Relaxed point defects in TaSbO4 (Pnna)

Each is one defect in a periodic cell, named by the atoms that it adds and removes. Nearby atoms may have rearranged, and its site needn't be the most stable one. Unless it was free, the lattice is the bulk crystal's, which may come from another functional.

One O vacancy (O63Sb16Ta16, charge +2), loosely relaxed in r2SCAN:
95
Lattice="11.1187 0 0 5.5593 0 -9.9398 0 11.8865 0" pbc="T T T"
O 7.498 2.375 -9.922
O 15.852 2.37 -9.9
O 14.657 9.578 -9.933
O 10.26 2.311 -9.847
O 6.283 9.406 -9.791
O 11.561 4.806 -9.557
O 5.987 4.828 -9.464
O 13.446 7.047 -9.509
O 7.846 7.114 -9.457
Sb 9.792 5.927 -8.978
Sb 15.256 5.916 -8.914
Ta 7.922 9.054 -8.933
Ta 11.811 2.978 -8.681
Ta 13.221 8.903 -8.733
Ta 6.234 2.975 -8.645
Sb 9.826 0.112 -8.461
Sb 15.284 11.876 -8.407
O 7.88 10.779 -7.947
O 5.985 1.113 -7.837
O 11.576 1.13 -7.834
O 13.454 10.719 -7.83
O 14.846 8.304 -7.565
O 4.681 3.555 -7.482
O 10.258 3.601 -7.5
O 13.046 3.582 -7.396
O 11.938 8.287 -7.434
O 9.024 8.378 -7.433
O 7.456 3.638 -7.335
O 8.784 1.141 -7.069
O 5.153 10.683 -7.073
O 10.685 10.758 -7.066
O 14.341 1.088 -6.991
Sb 6.977 11.849 -6.511
Sb 12.518 11.861 -6.436
Ta 10.477 8.91 -6.265
Ta 9.035 2.948 -6.196
Ta 14.564 2.955 -6.173
Ta 4.731 8.958 -6.096
Sb 7.05 5.853 -5.952
Sb 12.515 5.938 -5.945
O 3.204 4.823 -5.376
O 8.794 4.813 -5.363
O 5.06 7.105 -5.431
O 10.66 7.072 -5.405
O 6.518 9.311 -5.319
O 7.513 2.368 -4.97
O 13.04 2.351 -4.989
O 11.927 9.516 -4.997
O 10.286 2.341 -4.928
O 4.71 2.385 -4.886
O 3.545 9.636 -4.916
O 9.233 9.571 -4.937
O 6.017 4.825 -4.581
O 7.951 7.038 -4.556
O 13.439 7.112 -4.563
O 11.568 4.824 -4.546
Sb 9.761 5.95 -3.97
Sb 4.169 5.965 -4.022
Ta 7.764 8.922 -3.864
Ta 6.248 2.98 -3.701
Ta 11.799 2.99 -3.698
Ta 13.133 8.92 -3.655
Sb 9.768 0.002 -3.462
Sb 4.151 0.059 -3.436
O 7.837 10.758 -3.009
O 5.982 1.142 -2.875
O 11.553 1.129 -2.866
O 2.303 10.762 -2.867
O 3.598 8.316 -2.57
O 6.382 8.298 -2.615
O 4.723 3.591 -2.474
O 10.252 3.58 -2.534
O 9.14 8.322 -2.525
O 1.94 3.56 -2.411
O 7.479 3.632 -2.404
O 11.922 8.293 -2.384
O 8.771 1.11 -2.088
O 5.138 10.738 -2.135
O 3.207 1.123 -2.012
O 10.663 10.739 -2.034
Sb 6.951 11.85 -1.551
Sb 1.394 0.04 -1.477
Ta 5.017 8.83 -1.425
Ta 9.023 2.93 -1.233
Ta 3.464 2.995 -1.197
Ta 10.384 8.913 -1.206
Sb 7.031 5.86 -1.007
Sb 1.348 5.962 -0.91
O 5.079 7.068 -0.481
O 3.21 4.826 -0.361
O 8.771 4.797 -0.393
O 10.615 7.05 -0.392
O 6.369 9.461 -0.056
O 3.623 9.632 -0.148
O 7.492 2.353 -0.03

One O vacancy (O63Sb16Ta16, charge +1, atomic moments summing to 0.8 μB), loosely relaxed in r2SCAN:
95
Lattice="11.1187 0 0 5.5593 0 -9.9398 0 11.8865 0" pbc="T T T"
O 7.498 2.371 -9.919
O 15.849 2.367 -9.899
O 10.258 2.315 -9.84
O 6.297 9.395 -9.808
O 5.988 4.817 -9.47
O 11.562 4.81 -9.548
O 13.457 7.04 -9.51
O 7.838 7.096 -9.454
Sb 9.772 5.954 -8.968
Sb 15.248 5.921 -8.916
Ta 7.936 9.049 -8.92
Ta 11.804 2.985 -8.68
Ta 13.238 8.904 -8.726
Ta 6.23 2.97 -8.645
Sb 9.826 0.111 -8.451
Sb 15.27 11.88 -8.416
O 7.887 10.775 -7.935
O 5.986 1.108 -7.841
O 11.58 1.135 -7.833
O 13.465 10.726 -7.819
O 14.862 8.297 -7.573
O 4.685 3.555 -7.48
O 10.262 3.597 -7.489
O 9.065 8.349 -7.472
O 11.929 8.281 -7.457
O 13.047 3.583 -7.395
O 7.457 3.625 -7.335
O 8.787 1.138 -7.059
O 5.146 10.694 -7.085
O 10.705 10.774 -7.066
O 14.344 1.096 -6.991
Sb 6.961 11.826 -6.506
Sb 12.511 11.857 -6.43
Ta 10.496 8.922 -6.251
Ta 9.031 2.946 -6.192
Ta 14.56 2.961 -6.173
Ta 4.748 8.964 -6.094
Sb 7.037 5.855 -5.948
Sb 12.499 5.943 -5.947
O 3.202 4.828 -5.381
O 8.794 4.812 -5.365
O 5.062 7.092 -5.436
O 10.667 7.076 -5.384
O 6.515 9.306 -5.352
O 7.519 2.369 -4.958
O 13.044 2.36 -4.983
O 11.941 9.531 -5
O 9.202 9.593 -4.988
O 10.292 2.345 -4.927
O 4.713 2.396 -4.887
O 3.565 9.638 -4.903
O 6.021 4.823 -4.574
O 7.95 7.029 -4.563
O 13.448 7.108 -4.577
O 11.57 4.827 -4.536
Sb 4.156 5.982 -4.02
Sb 9.749 5.959 -3.964
Ta 7.781 8.912 -3.852
Ta 6.245 2.977 -3.696
Ta 11.794 2.99 -3.693
Ta 13.152 8.911 -3.645
Sb 9.758 11.876 -3.462
Sb 4.138 0.054 -3.433
O 7.845 10.766 -3.005
O 5.984 1.143 -2.874
O 11.557 1.13 -2.866
O 2.31 10.771 -2.863
O 6.35 8.318 -2.654
O 3.576 8.299 -2.551
O 4.727 3.586 -2.464
O 10.252 3.578 -2.528
O 9.14 8.31 -2.537
O 1.94 3.558 -2.407
O 7.479 3.632 -2.4
O 11.901 8.279 -2.415
O 8.774 1.111 -2.086
O 5.134 10.755 -2.131
O 3.207 1.125 -2.004
O 10.667 10.744 -2.039
Sb 1.388 0.035 -1.475
Sb 6.941 11.835 -1.548
Ta 5.027 8.838 -1.409
Ta 9.015 2.927 -1.232
Ta 3.46 3.001 -1.191
Ta 10.396 8.912 -1.204
Sb 7.022 5.867 -0.999
Sb 1.341 5.963 -0.913
O 5.078 7.06 -0.477
O 3.211 4.827 -0.358
O 8.769 4.795 -0.394
O 10.617 7.036 -0.395
O 3.616 9.637 -0.151
O 6.374 9.466 -0.066
O 7.492 2.358 -0.024
O 9.083 9.582 -0.019

One Ta vacancy (O64Sb16Ta15, charge -5), loosely relaxed in r2SCAN:
95
Lattice="11.1187 0 0 5.5593 0 -9.9398 0 11.8865 0" pbc="T T T"
O 10.21 2.334 -9.878
O 6.371 9.515 -9.936
O 9.162 9.505 -9.929
O 15.611 2.085 -9.812
O 6.055 4.817 -9.616
O 11.525 4.818 -9.524
O 7.898 7.071 -9.527
O 13.283 7.094 -9.456
Sb 9.696 5.925 -8.973
Sb 15.573 5.535 -8.754
Ta 11.727 2.971 -8.699
Ta 7.655 8.916 -8.704
Ta 13.214 8.917 -8.703
Sb 15.573 0.4 -8.643
Sb 9.696 0.013 -8.428
O 11.529 1.124 -7.879
O 13.292 10.737 -7.936
O 7.902 10.758 -7.871
O 6.056 1.122 -7.787
O 4.492 3.852 -7.589
O 10.204 3.603 -7.533
O 9.156 8.318 -7.459
O 14.665 8.371 -7.45
O 12.947 3.577 -7.389
O 6.381 8.321 -7.448
O 11.903 8.304 -7.399
O 14.356 1.208 -7.194
O 8.788 1.176 -7.094
O 7.513 3.941 -7.044
O 10.619 10.799 -7.001
O 5.163 10.742 -6.944
Sb 12.568 11.882 -6.564
Sb 6.846 11.821 -6.455
Ta 14.586 3.002 -6.276
Ta 8.927 2.951 -6.246
Ta 4.889 8.905 -6.245
Ta 10.448 8.937 -6.215
Sb 7.153 5.681 -6.051
Sb 12.498 5.958 -5.91
O 3.185 4.842 -5.375
O 5.023 7.098 -5.398
O 10.676 7.117 -5.309
O 8.88 4.851 -5.236
O 4.784 2.408 -5.068
O 7.537 2.295 -4.952
O 13.089 2.388 -5.018
O 6.415 9.445 -4.969
O 11.973 9.577 -5.035
O 10.288 2.468 -4.916
O 9.193 9.531 -4.895
O 3.656 9.563 -4.923
O 6.047 4.792 -4.59
O 13.45 7.1 -4.557
O 11.592 4.859 -4.505
O 7.967 7.033 -4.452
Sb 4.187 5.985 -4.037
Sb 9.729 6.046 -3.874
Ta 11.798 2.984 -3.757
Ta 6.239 2.963 -3.702
Ta 7.685 8.849 -3.722
Ta 2.124 8.986 -3.743
Sb 4.175 11.782 -3.585
Sb 9.745 11.843 -3.424
O 6.034 1.085 -2.955
O 2.414 10.798 -3.003
O 11.607 1.15 -2.875
O 7.894 10.731 -2.896
O 4.729 3.48 -2.552
O 3.635 8.297 -2.557
O 1.987 3.65 -2.522
O 7.537 3.553 -2.452
O 9.218 8.257 -2.531
O 11.992 8.388 -2.468
O 10.344 3.531 -2.395
O 6.431 8.261 -2.401
O 3.32 1.094 -2.228
O 8.744 1.102 -2.086
O 5.117 10.714 -2.144
O 10.58 10.73 -2.063
Sb 6.941 11.879 -1.545
Sb 1.592 0.266 -1.412
Ta 4.891 8.891 -1.252
Ta 9.029 2.941 -1.179
Ta 3.371 2.992 -1.215
Ta 10.448 8.922 -1.223
Sb 1.282 6.012 -1.006
Sb 7.006 5.953 -0.894
O 5.061 7.029 -0.458
O 10.724 7.088 -0.511
O 1.948 2.012 -0.425
O 3.231 4.766 -0.37
O 8.796 4.734 -0.266
O 7.385 2.37 -0.079
O 6.333 9.533 -0.04
O 9.111 9.453 -0.001

One Ta vacancy (O64Sb16Ta15, charge -4, atomic moments summing to 0.8 μB), loosely relaxed in r2SCAN:
95
Lattice="11.1187 0 0 5.5593 0 -9.9398 0 11.8865 0" pbc="T T T"
O 10.182 2.326 -9.867
O 9.179 9.502 -9.928
O 14.701 9.458 -9.928
O 15.579 2.036 -9.803
O 6.06 4.808 -9.622
O 11.516 4.815 -9.528
O 7.905 7.069 -9.527
O 13.31 7.077 -9.445
Sb 9.699 5.916 -8.969
Sb 15.574 5.55 -8.809
Ta 11.715 2.971 -8.701
Ta 7.667 8.916 -8.705
Ta 13.224 8.915 -8.702
Sb 15.574 0.387 -8.591
Sb 9.702 0.023 -8.432
O 11.522 1.124 -7.877
O 13.324 10.749 -7.945
O 7.912 10.761 -7.871
O 6.064 1.133 -7.784
O 4.459 3.908 -7.596
O 10.177 3.604 -7.543
O 9.179 8.318 -7.468
O 14.701 8.353 -7.466
O 12.926 3.576 -7.387
O 6.405 8.327 -7.435
O 11.936 8.318 -7.382
O 14.357 1.22 -7.191
O 8.778 1.17 -7.085
O 7.484 3.956 -7.028
O 5.166 10.758 -6.971
O 10.635 10.8 -7.008
Sb 12.562 11.873 -6.566
Sb 6.873 11.832 -6.462
Ta 14.57 3.024 -6.272
Ta 8.915 2.963 -6.241
Ta 4.897 8.902 -6.241
Ta 10.451 8.941 -6.212
Sb 7.134 5.691 -6.024
Sb 12.491 5.966 -5.911
O 3.175 4.851 -5.368
O 5.037 7.095 -5.396
O 10.682 7.121 -5.309
O 8.87 4.853 -5.234
O 4.78 2.427 -5.082
O 7.522 2.284 -4.958
O 13.084 2.397 -5.02
O 6.419 9.463 -4.972
O 11.972 9.589 -5.02
O 10.274 2.481 -4.914
O 9.197 9.534 -4.898
O 3.656 9.56 -4.934
O 6.041 4.8 -4.571
O 13.453 7.107 -4.561
O 11.583 4.865 -4.503
O 7.969 7.037 -4.47
Sb 4.176 5.994 -4.029
Sb 9.735 6.044 -3.878
Ta 11.791 2.989 -3.755
Ta 6.232 2.959 -3.701
Ta 7.683 8.853 -3.724
Ta 2.122 8.985 -3.74
Sb 4.181 11.784 -3.58
Sb 9.741 11.836 -3.432
O 6.028 1.08 -2.957
O 2.419 10.793 -2.984
O 11.603 1.144 -2.891
O 7.899 10.725 -2.895
O 3.645 8.29 -2.563
O 4.718 3.468 -2.55
O 7.534 3.548 -2.452
O 1.974 3.662 -2.518
O 9.223 8.258 -2.529
O 12 8.365 -2.461
O 10.342 3.516 -2.379
O 6.436 8.25 -2.409
O 3.312 1.093 -2.229
O 8.737 1.096 -2.095
O 5.126 10.71 -2.144
O 10.59 10.731 -2.061
Sb 6.938 11.873 -1.547
Sb 1.578 0.259 -1.43
Ta 4.894 8.887 -1.257
Ta 9.015 2.92 -1.183
Ta 3.36 2.983 -1.217
Ta 10.456 8.926 -1.229
Sb 1.31 6.003 -1.001
Sb 6.997 5.96 -0.894
O 5.073 7.027 -0.452
O 10.725 7.069 -0.483
O 1.918 2.006 -0.443
O 3.221 4.771 -0.377
O 8.795 4.725 -0.267
O 7.363 2.37 -0.086
O 0.831 9.51 -0.007
O 6.36 9.515 -0.047

One Sb vacancy (O64Sb15Ta16, charge -3), loosely relaxed in r2SCAN:
95
Lattice="11.1187 0 0 5.5593 0 -9.9398 0 11.8865 0" pbc="T T T"
O 10.298 2.391 -9.924
O 14.734 9.486 -9.906
O 5.994 4.834 -9.504
O 11.576 4.825 -9.524
O 7.909 7.049 -9.502
O 13.443 7.059 -9.518
Sb 15.311 5.918 -8.954
Sb 9.713 5.96 -8.956
Ta 11.781 2.961 -8.666
Ta 13.239 8.925 -8.674
Ta 7.651 8.997 -8.653
Ta 6.25 2.889 -8.645
Sb 15.456 0.078 -8.391
Sb 9.56 11.802 -8.394
O 11.643 1.15 -7.884
O 5.925 1.193 -7.932
O 7.974 10.691 -7.931
O 13.38 10.736 -7.883
O 4.715 3.62 -7.492
O 10.314 3.63 -7.481
O 14.695 8.248 -7.462
O 9.175 8.258 -7.476
O 7.516 3.616 -7.409
O 13.087 3.608 -7.431
O 6.385 8.279 -7.405
O 11.937 8.283 -7.419
O 8.936 1.19 -7.065
O 4.957 10.694 -7.056
O 14.36 1.127 -7.023
O 10.656 10.757 -7.022
Sb 12.51 -0.001 -6.519
Ta 9.003 2.883 -6.261
Ta 4.894 8.995 -6.266
Ta 14.582 2.971 -6.222
Ta 10.436 8.91 -6.229
Sb 6.953 5.942 -5.962
Sb 12.51 5.945 -5.958
O 3.217 4.826 -5.389
O 8.793 4.838 -5.414
O 5.111 7.044 -5.411
O 10.686 7.061 -5.383
O 13.058 2.386 -5.009
O 11.954 9.505 -4.995
O 4.711 2.383 -4.917
O 7.541 2.425 -4.948
O 10.294 2.353 -4.938
O 3.614 9.526 -4.919
O 6.353 9.455 -4.937
O 9.196 9.497 -4.903
O 6.005 4.816 -4.565
O 11.573 4.819 -4.566
O 7.894 7.063 -4.557
O 13.444 7.064 -4.562
Sb 9.714 5.916 -4.016
Sb 4.188 5.963 -4.017
Ta 6.237 2.975 -3.734
Ta 11.774 2.974 -3.737
Ta 2.126 8.913 -3.743
Ta 7.666 8.91 -3.74
Sb 4.183 0 -3.477
Sb 9.713 11.88 -3.482
O 5.998 1.123 -2.885
O 11.557 1.12 -2.899
O 2.343 10.762 -2.892
O 7.904 10.76 -2.885
O 10.223 3.596 -2.59
O 3.669 8.279 -2.574
O 4.686 3.597 -2.534
O 9.208 8.278 -2.52
O 1.907 3.572 -2.432
O 7.445 3.633 -2.419
O 6.463 8.26 -2.407
O 11.999 8.316 -2.421
O 3.226 1.116 -2.08
O 8.766 1.13 -2.096
O 5.134 10.752 -2.093
O 10.669 10.766 -2.082
Sb 1.388 0 -1.511
Sb 6.951 -0.001 -1.495
Ta 8.991 2.988 -1.251
Ta 4.908 8.891 -1.257
Ta 3.451 2.973 -1.239
Ta 10.451 8.906 -1.244
Sb 6.954 5.945 -0.971
Sb 1.393 5.944 -0.94
O 3.22 4.808 -0.4
O 8.799 4.838 -0.433
O 5.109 7.047 -0.429
O 10.686 7.077 -0.393
O 7.503 2.381 -0.052
O 1.956 2.348 -0.036
O 10.305 2.459 -0.038
O 3.609 9.424 -0.021
O 0.825 9.544 -0.032
O 6.397 9.507 -0.041

One interstitial O atom (O65Sb16Ta16, charge -2), loosely relaxed in r2SCAN:
97
Lattice="11.1187 0 0 5.5593 0 -9.9398 0 11.8865 0" pbc="T T T"
O 13.17 2.493 -9.882
O 9.176 9.666 -9.919
O 15.85 2.002 -9.777
O 7.971 7.225 -9.687
O 13.36 7.122 -9.6
O 11.514 4.883 -9.444
Sb 15.056 5.947 -9.063
Sb 9.592 5.969 -8.964
O 6.924 5.062 -8.91
Ta 6.225 3.184 -8.758
Ta 11.808 3.031 -8.674
Ta 7.681 8.939 -8.732
Ta 13.222 8.995 -8.691
Sb 15.481 0.202 -8.562
Sb 9.74 11.878 -8.426
O 6.065 1.139 -7.877
O 11.597 1.151 -7.889
O 13.416 10.749 -7.865
O 7.924 10.78 -7.872
O 14.779 8.283 -7.566
O 4.683 3.597 -7.529
O 10.225 3.557 -7.512
O 9.216 8.323 -7.536
O 6.457 8.312 -7.42
O 11.986 8.309 -7.401
O 13.016 3.641 -7.329
O 7.397 3.371 -7.209
O 14.382 1.165 -7.134
O 8.821 1.086 -7.017
O 5.181 10.774 -7.019
O 10.689 10.77 -7.032
Sb 6.977 0.026 -6.474
Sb 12.562 0.034 -6.52
Ta 4.897 8.961 -6.278
Ta 9.002 2.948 -6.197
Ta 3.509 2.951 -6.195
Ta 10.465 8.915 -6.225
Sb 12.566 5.911 -5.951
Sb 6.966 5.957 -5.949
O 3.259 4.806 -5.358
O 8.813 4.793 -5.353
O 5.134 7.045 -5.433
O 10.671 7.055 -5.4
O 4.817 2.346 -4.995
O 10.364 2.268 -4.998
O 13.127 2.3 -5.009
O 3.602 9.484 -4.995
O 9.161 9.499 -4.956
O 11.948 9.502 -4.974
O 7.621 2.248 -4.866
O 6.374 9.45 -4.949
O 6.061 4.808 -4.55
O 11.597 4.786 -4.593
O 13.472 7.041 -4.523
O 7.908 7.051 -4.506
Sb 4.224 5.945 -3.998
Sb 9.728 5.966 -3.994
Ta 11.816 2.954 -3.779
Ta 6.339 2.983 -3.68
Ta 2.125 8.9 -3.724
Ta 7.683 8.941 -3.699
Sb 4.224 0.031 -3.447
Sb 9.752 0.093 -3.418
O 6.016 1.132 -2.873
O 11.6 1.102 -2.904
O 2.364 10.756 -2.907
O 7.91 10.771 -2.857
O 10.248 3.459 -2.624
O 4.732 3.559 -2.606
O 9.244 8.27 -2.562
O 1.96 3.535 -2.491
O 3.678 8.349 -2.541
O 7.571 3.486 -2.39
O 6.457 8.327 -2.359
O 12.005 8.298 -2.418
O 3.253 1.118 -2.06
O 5.152 10.79 -2.069
O 10.706 10.762 -2.073
O 8.833 1.142 -1.97
Sb 7.016 0.061 -1.476
Sb 1.431 11.874 -1.516
Ta 3.492 3.014 -1.256
Ta 10.46 8.922 -1.254
Ta 4.889 8.974 -1.219
Ta 9.188 3.115 -1.088
Sb 6.746 5.997 -1.003
Sb 1.277 5.824 -0.807
O 3.4 4.885 -0.594
O 8.484 4.947 -0.56
O 10.647 7.07 -0.343
O 5.069 7.177 -0.307
O 10.669 4.306 -0.193
O 4.801 2.396 -0.024
O 1.969 2.482 -0.04
O 9.138 9.493 -0.036
O 0.814 9.568 -0.02
O 6.373 9.611 -0.001

One interstitial O atom (O65Sb16Ta16, charge -1, atomic moments summing to 0.8 μB), loosely relaxed in r2SCAN:
97
Lattice="11.1187 0 0 5.5593 0 -9.9398 0 11.8865 0" pbc="T T T"
O 10.321 2.391 -9.925
O 13.124 2.474 -9.91
O 9.208 9.664 -9.907
O 15.768 1.869 -9.742
O 7.984 7.212 -9.678
O 13.393 7.143 -9.624
O 11.514 4.889 -9.464
Sb 15.08 5.897 -9.08
Sb 9.632 5.979 -8.956
O 6.808 5.061 -8.906
Ta 11.799 3.042 -8.673
Ta 6.211 3.136 -8.727
Ta 7.702 8.938 -8.733
Ta 13.262 8.981 -8.74
Sb 9.752 0.002 -8.45
Sb 15.439 0.169 -8.423
O 13.53 10.848 -7.958
O 6.056 1.122 -7.851
O 11.597 1.164 -7.875
O 7.945 10.781 -7.874
O 14.8 8.296 -7.577
O 4.676 3.558 -7.503
O 10.23 3.575 -7.501
O 9.248 8.312 -7.548
O 6.473 8.331 -7.416
O 12.048 8.398 -7.398
O 13.027 3.64 -7.349
O 7.411 3.383 -7.227
O 14.375 1.168 -7.083
O 5.165 10.782 -7.06
O 10.715 10.776 -7.062
O 8.821 1.086 -7.022
Sb 7.031 0.03 -6.467
Sb 12.565 0.034 -6.531
Ta 4.904 8.917 -6.264
Ta 3.485 2.991 -6.153
Ta 9.011 2.954 -6.189
Ta 10.47 8.936 -6.231
Sb 6.982 5.937 -5.946
Sb 12.547 5.942 -5.942
O 5.127 7.053 -5.424
O 10.687 7.066 -5.414
O 3.251 4.822 -5.341
O 8.807 4.795 -5.345
O 10.348 2.263 -4.994
O 13.09 2.299 -5.021
O 4.781 2.355 -4.955
O 3.604 9.488 -5.005
O 6.375 9.483 -4.969
O 9.163 9.511 -4.976
O 11.939 9.515 -4.96
O 7.589 2.253 -4.891
O 11.585 4.797 -4.591
O 6.048 4.813 -4.546
O 7.917 7.061 -4.52
O 13.475 7.053 -4.52
Sb 4.214 5.965 -3.979
Sb 9.74 5.972 -3.995
Ta 11.799 2.958 -3.762
Ta 6.319 2.983 -3.684
Ta 2.126 8.92 -3.726
Ta 7.678 8.943 -3.713
Sb 4.218 0.04 -3.445
Sb 9.763 0.074 -3.43
O 6.011 1.133 -2.873
O 11.594 1.107 -2.897
O 2.367 10.759 -2.901
O 7.908 10.774 -2.878
O 10.225 3.456 -2.632
O 4.737 3.565 -2.565
O 1.955 3.539 -2.49
O 9.23 8.307 -2.546
O 3.678 8.35 -2.54
O 7.564 3.494 -2.404
O 6.448 8.327 -2.388
O 12.008 8.293 -2.421
O 3.25 1.123 -2.053
O 5.152 10.792 -2.073
O 10.72 10.757 -2.079
O 8.822 1.134 -1.998
Sb 7.008 0.048 -1.486
Sb 1.42 11.869 -1.508
Ta 10.484 8.906 -1.257
Ta 3.481 3.001 -1.246
Ta 4.894 8.975 -1.23
Ta 9.134 3.065 -1.118
Sb 6.763 5.996 -1.026
Sb 1.322 5.82 -0.793
O 3.364 4.879 -0.554
O 8.478 4.934 -0.572
O 10.639 7.049 -0.36
O 5.088 7.179 -0.313
O 10.611 4.15 -0.172
O 1.93 2.465 -0.042
O 0.852 9.56 -0.037
O 6.417 9.609 -0.033
O 9.213 9.585 -0.008

One interstitial Ta atom (O64Sb16Ta17, charge +5), loosely relaxed in r2SCAN:
97
Lattice="11.1187 0 0 5.5593 0 -9.9398 0 11.8865 0" pbc="T T T"
O 15.945 2.338 -9.932
O 7.736 2.216 -9.846
O 6.197 9.441 -9.848
O 7.861 7.06 -9.566
O 11.584 9.757 -9.64
O 6.065 4.785 -9.479
O 11.569 4.767 -9.525
O 13.38 7.054 -9.493
Sb 9.661 5.985 -8.989
Sb 10 10.99 -8.969
Sb 15.16 6.047 -8.943
Ta 6.068 3.016 -8.659
Ta 12.046 2.998 -8.73
Ta 7.528 8.829 -8.656
Ta 13.184 8.946 -8.657
Ta 9.126 2.036 -8.501
Sb 15.34 0.015 -8.41
O 11.581 1.201 -7.99
O 7.951 10.661 -7.964
O 6.076 1.085 -7.886
O 13.475 10.762 -7.878
O 7.797 3.302 -7.61
O 9.213 8.249 -7.597
O 14.764 8.345 -7.638
O 10.216 3.355 -7.541
O 13.201 3.64 -7.447
O 4.876 3.559 -7.341
O 6.431 8.19 -7.276
O 12.011 8.24 -7.33
O 10.724 10.626 -7.161
O 5.158 10.719 -7.056
O 14.381 1.147 -7.035
O 8.856 1.041 -6.917
Sb 12.422 0.042 -6.583
Sb 7.061 11.793 -6.536
Ta 10.414 8.842 -6.243
Ta 4.797 8.966 -6.204
Ta 3.452 2.93 -6.088
Sb 6.783 6.086 -5.953
Ta 8.972 3.107 -5.866
Sb 12.466 5.943 -5.933
O 3.214 4.796 -5.358
O 5.024 7.063 -5.413
O 8.831 4.866 -5.295
O 10.621 7.067 -5.333
O 9.038 9.535 -5.088
O 13.056 2.335 -5.017
O 7.446 2.385 -5.048
O 3.462 9.5 -5.043
O 6.24 9.478 -4.894
O 11.796 9.542 -4.917
O 4.703 2.344 -4.819
O 10.269 2.272 -4.83
O 11.594 4.753 -4.581
O 5.986 4.842 -4.54
O 7.803 7.097 -4.528
O 13.399 7.068 -4.534
Sb 4.077 5.983 -3.975
Sb 9.592 6.188 -3.853
Ta 11.788 3.016 -3.754
Ta 7.681 9.037 -3.774
Ta 6.223 3.051 -3.699
Ta 13.115 8.944 -3.737
Sb 4.245 0.004 -3.454
Sb 9.844 0.028 -3.5
O 11.594 1.133 -2.884
O 6.043 1.19 -2.859
O 2.359 10.761 -2.931
O 7.94 10.806 -2.946
O 9.29 8.238 -2.732
O 3.673 8.327 -2.621
O 7.569 3.583 -2.464
O 10.358 3.631 -2.493
O 4.8 3.727 -2.499
O 1.935 3.614 -2.435
O 12.003 8.287 -2.348
O 6.559 8.402 -2.258
O 3.263 1.193 -2.142
O 8.851 1.171 -2.131
O 10.707 10.753 -2.055
O 5.113 10.778 -2.001
Sb 7.079 0.087 -1.522
Sb 1.41 11.852 -1.538
Ta 3.443 3.065 -1.44
Ta 4.93 8.857 -1.392
Ta 9.071 3.023 -1.297
Ta 10.378 8.924 -1.271
Sb 6.917 5.922 -0.972
Sb 1.293 5.955 -0.995
O 3.213 4.78 -0.429
O 8.766 4.798 -0.386
O 10.589 7.038 -0.449
O 5.1 7.077 -0.426
O 8.901 9.449 -0.195
O 7.621 2.281 -0.062
O 4.78 2.38 -0.036
O 3.522 9.525 -0.021

One interstitial Ta atom (O64Sb16Ta17, charge +4, atomic moments summing to 0.7 μB), loosely relaxed in r2SCAN:
97
Lattice="11.1187 0 0 5.5593 0 -9.9398 0 11.8865 0" pbc="T T T"
O 7.657 2.28 -9.893
O 15.885 2.335 -9.885
O 6.276 9.436 -9.89
O 11.786 9.493 -9.807
O 7.873 7.066 -9.575
O 6.064 4.789 -9.476
O 11.56 4.757 -9.505
O 13.386 7.035 -9.496
Sb 9.648 5.987 -8.985
Sb 9.952 11.184 -8.979
Sb 15.14 6.087 -8.902
Ta 11.998 2.976 -8.704
Ta 7.584 8.855 -8.663
Ta 13.189 8.936 -8.676
Ta 6.029 3.046 -8.642
Ta 9.015 2.047 -8.531
Sb 15.342 0.019 -8.417
O 11.611 1.163 -7.983
O 6.084 1.088 -7.896
O 7.967 10.683 -7.937
O 13.488 10.742 -7.877
O 14.845 8.228 -7.664
O 7.716 3.324 -7.573
O 9.257 8.218 -7.622
O 10.194 3.317 -7.514
O 13.179 3.606 -7.44
O 4.843 3.566 -7.312
O 6.482 8.214 -7.287
O 12.067 8.245 -7.28
O 10.716 10.644 -7.19
O 5.161 10.71 -7.085
O 14.399 1.13 -7.011
O 8.812 1.117 -6.847
Sb 12.437 0.01 -6.575
Sb 7.057 11.815 -6.522
Ta 10.429 8.877 -6.269
Ta 4.809 8.947 -6.248
Ta 3.423 2.927 -6.067
Sb 6.801 6.064 -5.959
Ta 8.963 3.08 -5.871
Sb 12.436 5.972 -5.947
O 3.2 4.792 -5.353
O 5.048 7.061 -5.415
O 8.805 4.864 -5.312
O 10.629 7.076 -5.344
O 3.465 9.474 -5.079
O 9.045 9.52 -5.103
O 13.013 2.321 -5.025
O 7.422 2.386 -5.025
O 6.253 9.49 -4.926
O 11.801 9.555 -4.917
O 10.229 2.278 -4.767
O 4.664 2.357 -4.768
O 11.565 4.756 -4.598
O 7.821 7.099 -4.555
O 5.99 4.837 -4.542
O 13.396 7.067 -4.549
Sb 4.068 6 -3.988
Sb 9.585 6.19 -3.878
Ta 7.669 9.037 -3.787
Ta 11.771 3.037 -3.746
Ta 6.219 3.058 -3.691
Ta 13.135 8.951 -3.742
Sb 9.849 0.047 -3.479
Sb 4.266 0.014 -3.448
O 11.598 1.144 -2.868
O 2.366 10.768 -2.937
O 7.932 10.793 -2.935
O 6.036 1.19 -2.833
O 9.281 8.25 -2.716
O 3.654 8.331 -2.615
O 1.981 3.644 -2.5
O 7.584 3.592 -2.476
O 10.386 3.631 -2.437
O 4.835 3.756 -2.449
O 6.505 8.333 -2.36
O 12.006 8.263 -2.374
O 3.27 1.194 -2.13
O 8.846 1.168 -2.111
O 10.723 10.759 -2.052
O 5.144 10.762 -2.022
Sb 7.065 0.063 -1.502
Sb 1.433 11.864 -1.536
Ta 3.441 3.095 -1.444
Ta 4.946 8.844 -1.378
Ta 9.051 3.035 -1.272
Ta 10.405 8.93 -1.281
Sb 6.909 5.893 -0.965
Sb 1.268 5.978 -0.988
O 5.069 7.031 -0.456
O 3.203 4.778 -0.425
O 8.757 4.801 -0.378
O 10.599 7.043 -0.426
O 7.561 2.299 -0.079
O 9.019 9.456 -0.122
O 4.728 2.373 -0.01
O 3.578 9.575 -0.003
